Relaxed point defects in V8C7 (P4332)

Each is one defect in a periodic cell, named by the atoms that it adds and removes. Nearby atoms may have rearranged, and its site needn't be the most stable one. Unless it was free, the lattice is the bulk crystal's, which may come from another functional.

Ag in place of one V atom (AgC28V31), relaxed in r2SCAN:
60
Lattice="8.2999 0 0 0 8.2999 0 8.2999 8.2999 8.2999" pbc="T T T"
V 1.076 7.28 0.876
C 5.177 1.05 1.033
V 1.178 3.111 0.969
C 3.097 3.081 1.002
V 5.013 3.059 1.017
C 5.223 5.154 1.039
C 9.323 5.192 1.044
C 3.1 7.269 1.045
V 5.153 7.302 1.009
V 3.082 5.223 1.07
V 7.305 5.359 1.064
C 7.296 7.274 1.068
V 7.296 9.191 1.074
C 9.319 9.328 1.111
V 3.08 9.281 1.24
V 5.211 5.135 2.951
C 5.188 3.123 3.117
C 9.287 3.135 3.075
V 11.431 3.153 3.145
V 9.303 5.043 3.06
C 7.254 5.195 3.117
C 11.407 5.2 3.119
V 3.283 7.204 3.139
C 11.369 9.305 3.114
V 5.24 9.371 3.088
C 7.264 9.352 3.105
V 9.254 9.539 3.091
C 5.189 7.23 3.15
V 7.092 7.243 3.169
V 7.203 11.447 3.284
V 11.353 9.31 4.986
C 9.324 5.228 5.15
V 11.243 5.216 5.128
C 9.331 9.318 5.095
V 7.409 5.24 5.168
C 7.255 7.26 5.185
C 11.406 7.26 5.183
V 13.455 7.432 5.244
V 7.309 9.307 5.165
C 13.445 9.341 5.224
V 13.425 11.247 5.218
C 7.224 11.44 5.202
V 9.351 11.417 5.241
C 11.41 11.422 5.192
V 9.347 7.296 5.358
V 7.227 11.435 7.12
V 15.508 7.253 7.235
V 11.443 11.612 7.205
C 11.45 13.492 7.223
V 11.478 15.373 7.235
C 13.472 7.261 7.257
Ag 9.971 9.342 7.267
V 13.601 9.366 7.321
C 15.503 9.369 7.302
C 13.478 11.41 7.268
C 9.313 11.454 7.271
V 9.267 13.458 7.299
C 15.548 13.477 7.272
C 9.35 15.512 7.262
V 13.557 13.462 7.427
